Relaxed surfaces of AlFe2B2 (Cmmm)

Miller indices refer to the conventional cell with roughly a = 2.9 Å, b = 10.9 Å, c = 2.8 Å. A slab's termination, or an adsorbate's site, needn't be the most stable one. Unless it was free, the lattice is the bulk crystal's, which may come from another functional.

A (111) slab (6 Al, 12 B and 12 Fe atoms, net moment 7.6 μB), relaxed in PBEsol:
30
Lattice="4.0191 0 0 -1.0398 5.5896 0 0 0 24.8316" pbc="T T F"
B 1.039 3.073 7.112
Fe 3.112 3.627 7.401
Al 1.132 5.242 7.389
B 2.148 1.881 7.665
Fe 0.159 1.304 7.873
B 3.118 2.641 9.047
Fe 1.131 3.279 9.245
Al -0.872 4.886 9.428
Fe 2.161 0.898 9.742
B 0.162 1.505 9.846
B 1.179 2.286 11.037
Fe 3.181 2.919 11.14
Al 1.183 4.515 11.422
Fe 0.217 0.515 11.715
B 2.227 1.14 11.827
B 3.252 1.924 13.004
Fe 1.244 2.549 13.117
Al -0.763 4.138 13.409
Fe 2.299 0.145 13.691
B 0.281 0.778 13.794
B 1.298 1.559 14.986
Fe 3.319 2.166 15.09
Al 1.292 3.767 15.403
Fe -0.71 5.375 15.587
B 2.361 0.423 15.785
Fe 1.301 1.76 16.959
B 3.331 1.183 17.167
Al 3.308 3.411 17.443
Fe 1.327 5.027 17.431
B -0.618 5.581 17.72

A (101) slab (11 Al, 22 B and 22 Fe atoms, net moment 13.4 μB), relaxed in PBEsol:
55
Lattice="4.0191 0 0 0 10.9973 0 0 0 24.1816" pbc="T T F"
Al 3.94 0 6.957
B 0.009 2.18 7.118
B 0.009 8.817 7.118
Fe 1.95 1.566 7.303
Fe 1.95 9.432 7.303
B 2.908 3.26 7.847
B 2.908 7.737 7.847
Al 2.881 5.499 7.993
Fe 0.882 3.781 8.157
Fe 0.882 7.216 8.157
Al 1.916 0 9.109
B 1.943 2.277 9.083
B 1.943 8.721 9.083
Fe 3.934 1.613 9.181
Fe 3.934 9.385 9.181
Al 0.874 5.499 10.012
B 0.881 3.261 10.072
Fe 2.9 3.878 10.065
Fe 2.9 7.12 10.065
B 0.881 7.736 10.072
Al 3.879 0 11.102
Fe 1.884 1.653 11.095
B 3.884 2.285 11.105
B 3.884 8.713 11.105
Fe 1.884 9.344 11.095
B 2.839 3.278 12.091
Fe 0.83 3.912 12.091
Al 2.839 5.499 12.091
Fe 0.83 7.086 12.091
B 2.839 7.719 12.091
Al 1.8 0 13.08
Fe 3.794 1.653 13.086
B 1.795 2.285 13.077
B 1.795 8.713 13.077
Fe 3.794 9.344 13.086
B 0.778 3.261 14.11
Fe 2.778 3.878 14.116
Fe 2.778 7.12 14.116
B 0.778 7.736 14.11
Al 0.786 5.499 14.17
Fe 1.744 1.613 15.001
Fe 1.744 9.385 15.001
Al 3.763 0 15.073
B 3.735 2.277 15.099
B 3.735 8.721 15.099
Fe 0.777 3.781 16.024
Fe 0.777 7.216 16.024
Al 2.797 5.499 16.189
B 2.77 3.26 16.335
B 2.77 7.737 16.335
Fe 3.728 1.566 16.879
Fe 3.728 9.432 16.879
B 1.65 2.18 17.064
B 1.65 8.817 17.064
Al 1.738 0 17.225

A (041) slab (6 Al, 12 B and 12 Fe atoms, net moment 9.2 μB), relaxed in PBEsol:
30
Lattice="2.8911 0 0 1.4455 7.8367 0 0 0 24.6265" pbc="T T F"
B 2.891 1.605 7.168
Al 1.446 5.838 7.307
B 1.446 2.356 7.46
Fe 2.891 3.701 7.467
Fe 1.446 0.247 7.674
B 1.446 7.434 9.007
Fe 2.891 1.697 9.293
Al 1.446 3.835 9.366
Fe 2.891 6.004 9.548
B 1.446 0.301 9.727
B 1.446 5.432 10.971
Fe 1.446 7.559 11.163
Al 1.446 1.865 11.347
Fe 2.891 3.99 11.517
B 2.891 6.121 11.667
B 1.446 3.465 12.96
Fe 1.446 5.595 13.11
Al 2.891 7.72 13.279
Fe 2.891 2.026 13.463
B 2.891 4.153 13.655
B 1.446 1.447 14.9
Fe 1.446 3.581 15.079
Fe 2.891 0.051 15.333
Al 2.891 5.75 15.26
B 2.891 2.152 15.619
Fe 1.446 1.501 16.953
Fe 1.446 5.884 17.16
B 2.891 7.229 17.167
Al 2.891 3.747 17.32
B 2.891 0.143 17.459

A (061) slab (14 Al, 28 B and 28 Fe atoms, net moment 23.7 μB), relaxed in PBEsol:
70
Lattice="2.8911 0 0 0 20.0388 0 0 0 24.8655" pbc="T T F"
Al 0 0.256 7.054
B 1.446 13.667 7.544
B 0 3.632 7.573
Fe 1.446 2.204 7.812
Fe 0 12.285 7.814
B 0 14.343 7.947
B 1.446 4.311 7.966
Fe 0 5.606 8.272
Fe 1.446 15.635 8.276
Al 1.446 7.695 8.448
Al 0 17.701 8.445
B 1.446 11.241 8.892
B 0 1.311 9.025
Fe 0 9.758 9.209
Fe 1.446 19.819 9.164
Fe 0 3.295 9.693
Fe 1.446 13.287 9.658
B 1.446 1.84 9.845
B 0 11.814 9.77
Al 1.446 5.345 10.155
Al 0 15.345 10.153
B 1.446 8.924 10.409
B 0 18.945 10.433
Fe 0 7.415 10.723
Fe 1.446 17.435 10.702
Fe 0 0.96 11.106
Fe 1.446 10.97 11.059
B 0 9.463 11.245
B 1.446 19.48 11.265
Al 1.446 3.031 11.726
Al 0 13.028 11.682
B 1.446 6.587 12.029
B 0 16.61 12.028
Fe 0 5.074 12.31
Fe 1.446 15.09 12.294
Fe 1.446 8.647 12.556
Fe 0 18.67 12.571
B 0 7.134 12.837
B 1.446 17.15 12.837
Al 0 10.69 13.14
Al 1.446 0.693 13.183
B 1.446 4.258 13.62
B 0 14.279 13.601
Fe 0 2.751 13.806
Fe 1.446 12.76 13.759
Fe 1.446 6.306 14.143
Fe 0 16.325 14.164
B 1.446 14.815 14.433
B 0 4.797 14.457
Al 0 8.376 14.71
Al 1.446 18.414 14.713
B 0 11.881 15.021
B 1.446 1.907 15.095
Fe 0 0.433 15.207
Fe 1.446 10.426 15.172
Fe 1.446 3.963 15.656
Fe 0 13.94 15.701
B 1.446 12.41 15.84
B 0 2.479 15.973
Al 0 6.026 16.417
Al 1.446 16.059 16.421
Fe 1.446 8.115 16.593
Fe 0 18.125 16.589
B 0 9.41 16.9
B 1.446 19.416 16.919
Fe 1.446 1.435 17.051
Fe 0 11.517 17.053
B 0 0.054 17.321
B 1.446 10.088 17.293
Al 1.446 13.465 17.811
